Relaxed structures from a DFT study of ZrN (Fm-3m); in shear on (001) along [110]

They can include metastable forms, forms that only their symmetry keeps from distorting, and reference structures, such as a clean host or a free molecule. Many lattices were held, and may come from another functional.

The crystal (ZrN), relaxed in r2SCAN with its shear strain held at 1.4% and its other strains free:
{"group": "C2/m", "cell": {"a": 5.58, "b": 3.243, "c": 3.242, "beta": 124.72}, "sites": [["N", "2d", 0, 0.5, 0.5], ["Zr", "2a", 0, 0, 0]]}

The crystal (ZrN), relaxed in r2SCAN with its shear strain held at 3.5% and its other strains free:
{"group": "C2/m", "cell": {"a": 5.525, "b": 3.245, "c": 3.241, "beta": 123.89}, "sites": [["N", "2d", 0, 0.5, 0.5], ["Zr", "2a", 0, 0, 0]]}

The crystal (ZrN), relaxed in r2SCAN with its shear strain held at 7% and its other strains free:
{"group": "C2/m", "cell": {"a": 5.436, "b": 3.248, "c": 3.236, "beta": 122.43}, "sites": [["N", "2d", 0, 0.5, 0.5], ["Zr", "2a", 0, 0, 0]]}

The crystal (ZrN), relaxed in r2SCAN with its shear strain held at 10.5% and its other strains free:
{"group": "C2/m", "cell": {"a": 5.353, "b": 3.251, "c": 3.229, "beta": 120.88}, "sites": [["N", "2d", 0, 0.5, 0.5], ["Zr", "2a", 0, 0, 0]]}

The crystal (ZrN), relaxed in r2SCAN with its shear strain held at 14% and its other strains free:
{"group": "C2/m", "cell": {"a": 5.277, "b": 3.255, "c": 3.217, "beta": 119.21}, "sites": [["N", "2d", 0, 0.5, 0.5], ["Zr", "2a", 0, 0, 0]]}

The crystal (ZrN), relaxed in r2SCAN with its shear strain held at 17.5% and its other strains free:
{"group": "C2/m", "cell": {"a": 5.207, "b": 3.261, "c": 3.2, "beta": 117.42}, "sites": [["N", "2d", 0, 0.5, 0.5], ["Zr", "2a", 0, 0, 0]]}

The crystal (ZrN), relaxed in r2SCAN with its shear strain held at 21% and its other strains free:
{"group": "C2/m", "cell": {"a": 5.151, "b": 3.266, "c": 3.181, "beta": 115.5}, "sites": [["N", "2d", 0, 0.5, 0.5], ["Zr", "2a", 0, 0, 0]]}

The crystal (ZrN), relaxed in r2SCAN with its shear strain held at 24.5% and its other strains free:
{"group": "C2/m", "cell": {"a": 5.111, "b": 3.269, "c": 3.161, "beta": 113.49}, "sites": [["N", "2d", 0, 0.5, 0.5], ["Zr", "2a", 0, 0, 0]]}

The crystal (ZrN), relaxed in r2SCAN with its shear strain held at 31.5% and its other strains free:
{"group": "C2/m", "cell": {"a": 5.089, "b": 3.263, "c": 3.125, "beta": 109.28}, "sites": [["N", "2d", 0, 0.5, 0.5], ["Zr", "2a", 0, 0, 0]]}

The crystal (ZrN), relaxed in r2SCAN with its shear strain held at 35% and its other strains free:
{"group": "C2/m", "cell": {"a": 5.122, "b": 3.248, "c": 3.116, "beta": 107.16}, "sites": [["N", "2d", 0, 0.5, 0.5], ["Zr", "2a", 0, 0, 0]]}

The crystal (ZrN), relaxed in r2SCAN with its shear strain held at 28% and its other strains free:
{"group": "C2/m", "cell": {"a": 5.088, "b": 3.268, "c": 3.141, "beta": 111.41}, "sites": [["N", "2d", 0, 0.5, 0.5], ["Zr", "2a", 0, 0, 0]]}

The crystal (ZrN), relaxed in PBEsol with its shear strain held at 1.4% and its other strains free:
{"group": "C2/m", "cell": {"a": 5.54, "b": 3.22, "c": 3.219, "beta": 124.72}, "sites": [["N", "2d", 0, 0.5, 0.5], ["Zr", "2a", 0, 0, 0]]}

The crystal (ZrN), relaxed in PBEsol with its shear strain held at 3.5% and its other strains free:
{"group": "C2/m", "cell": {"a": 5.485, "b": 3.222, "c": 3.218, "beta": 123.89}, "sites": [["N", "2d", 0, 0.5, 0.5], ["Zr", "2a", 0, 0, 0]]}

The crystal (ZrN), relaxed in PBEsol with its shear strain held at 7% and its other strains free:
{"group": "C2/m", "cell": {"a": 5.396, "b": 3.225, "c": 3.213, "beta": 122.44}, "sites": [["N", "2d", 0, 0.5, 0.5], ["Zr", "2a", 0, 0, 0]]}

The crystal (ZrN), relaxed in PBEsol with its shear strain held at 10.5% and its other strains free:
{"group": "C2/m", "cell": {"a": 5.313, "b": 3.228, "c": 3.206, "beta": 120.9}, "sites": [["N", "2d", 0, 0.5, 0.5], ["Zr", "2a", 0, 0, 0]]}

The crystal (ZrN), relaxed in PBEsol with its shear strain held at 14% and its other strains free:
{"group": "C2/m", "cell": {"a": 5.235, "b": 3.234, "c": 3.194, "beta": 119.24}, "sites": [["N", "2d", 0, 0.5, 0.5], ["Zr", "2a", 0, 0, 0]]}

The crystal (ZrN), relaxed in PBEsol with its shear strain held at 17.5% and its other strains free:
{"group": "C2/m", "cell": {"a": 5.163, "b": 3.241, "c": 3.178, "beta": 117.46}, "sites": [["N", "2d", 0, 0.5, 0.5], ["Zr", "2a", 0, 0, 0]]}

The crystal (ZrN), relaxed in PBEsol with its shear strain held at 21% and its other strains free:
{"group": "C2/m", "cell": {"a": 5.102, "b": 3.249, "c": 3.159, "beta": 115.58}, "sites": [["N", "2d", 0, 0.5, 0.5], ["Zr", "2a", 0, 0, 0]]}

The crystal (ZrN), relaxed in PBEsol with its shear strain held at 24.5% and its other strains free:
{"group": "C2/m", "cell": {"a": 5.054, "b": 3.256, "c": 3.138, "beta": 113.6}, "sites": [["N", "2d", 0, 0.5, 0.5], ["Zr", "2a", 0, 0, 0]]}

The crystal (ZrN), relaxed in PBEsol with its shear strain held at 28% and its other strains free:
{"group": "C2/m", "cell": {"a": 5.017, "b": 3.262, "c": 3.116, "beta": 111.53}, "sites": [["N", "2d", 0, 0.5, 0.5], ["Zr", "2a", 0, 0, 0]]}

The crystal (ZrN), relaxed in PBEsol with its shear strain held at 35% and its other strains free:
{"group": "C2/m", "cell": {"a": 5.007, "b": 3.259, "c": 3.085, "beta": 107.33}, "sites": [["N", "2d", 0, 0.5, 0.5], ["Zr", "2a", 0, 0, 0]]}

The crystal (ZrN), relaxed in PBEsol with its shear strain held at 31.5% and its other strains free:
{"group": "C2/m", "cell": {"a": 5.002, "b": 3.262, "c": 3.099, "beta": 109.44}, "sites": [["N", "2d", 0, 0.5, 0.5], ["Zr", "2a", 0, 0, 0]]}

The crystal (ZrN), relaxed in RPBE with its shear strain held at 1.4% and its other strains free:
{"group": "C2/m", "cell": {"a": 5.62, "b": 3.266, "c": 3.266, "beta": 124.72}, "sites": [["N", "2d", 0, 0.5, 0.5], ["Zr", "2a", 0, 0, 0]]}

The crystal (ZrN), relaxed in RPBE with its shear strain held at 3.5% and its other strains free:
{"group": "C2/m", "cell": {"a": 5.565, "b": 3.268, "c": 3.264, "beta": 123.89}, "sites": [["N", "2d", 0, 0.5, 0.5], ["Zr", "2a", 0, 0, 0]]}

The crystal (ZrN), relaxed in RPBE with its shear strain held at 7% and its other strains free:
{"group": "C2/m", "cell": {"a": 5.476, "b": 3.27, "c": 3.26, "beta": 122.43}, "sites": [["N", "2d", 0, 0.5, 0.5], ["Zr", "2a", 0, 0, 0]]}

The crystal (ZrN), relaxed in RPBE with its shear strain held at 10.5% and its other strains free:
{"group": "C2/m", "cell": {"a": 5.393, "b": 3.273, "c": 3.253, "beta": 120.88}, "sites": [["N", "2d", 0, 0.5, 0.5], ["Zr", "2a", 0, 0, 0]]}

The crystal (ZrN), relaxed in RPBE with its shear strain held at 14% and its other strains free:
{"group": "C2/m", "cell": {"a": 5.318, "b": 3.276, "c": 3.241, "beta": 119.2}, "sites": [["N", "2d", 0, 0.5, 0.5], ["Zr", "2a", 0, 0, 0]]}

The crystal (ZrN), relaxed in RPBE with its shear strain held at 17.5% and its other strains free:
{"group": "C2/m", "cell": {"a": 5.251, "b": 3.281, "c": 3.225, "beta": 117.41}, "sites": [["N", "2d", 0, 0.5, 0.5], ["Zr", "2a", 0, 0, 0]]}

The crystal (ZrN), relaxed in RPBE with its shear strain held at 21% and its other strains free:
{"group": "C2/m", "cell": {"a": 5.198, "b": 3.286, "c": 3.206, "beta": 115.48}, "sites": [["N", "2d", 0, 0.5, 0.5], ["Zr", "2a", 0, 0, 0]]}

The crystal (ZrN), relaxed in RPBE with its shear strain held at 24.5% and its other strains free:
{"group": "C2/m", "cell": {"a": 5.164, "b": 3.287, "c": 3.187, "beta": 113.45}, "sites": [["N", "2d", 0, 0.5, 0.5], ["Zr", "2a", 0, 0, 0]]}

The crystal (ZrN), relaxed in RPBE with its shear strain held at 31.5% and its other strains free:
{"group": "C2/m", "cell": {"a": 5.171, "b": 3.272, "c": 3.155, "beta": 109.19}, "sites": [["N", "2d", 0, 0.5, 0.5], ["Zr", "2a", 0, 0, 0]]}

The crystal (ZrN), relaxed in RPBE with its shear strain held at 28% and its other strains free:
{"group": "C2/m", "cell": {"a": 5.153, "b": 3.283, "c": 3.169, "beta": 111.34}, "sites": [["N", "2d", 0, 0.5, 0.5], ["Zr", "2a", 0, 0, 0]]}

The crystal (ZrN), relaxed in RPBE with its shear strain held at 35% and its other strains free:
{"group": "C2/m", "cell": {"a": 5.251, "b": 3.243, "c": 3.152, "beta": 107.0}, "sites": [["N", "2d", 0, 0.5, 0.5], ["Zr", "2a", 0, 0, 0]]}
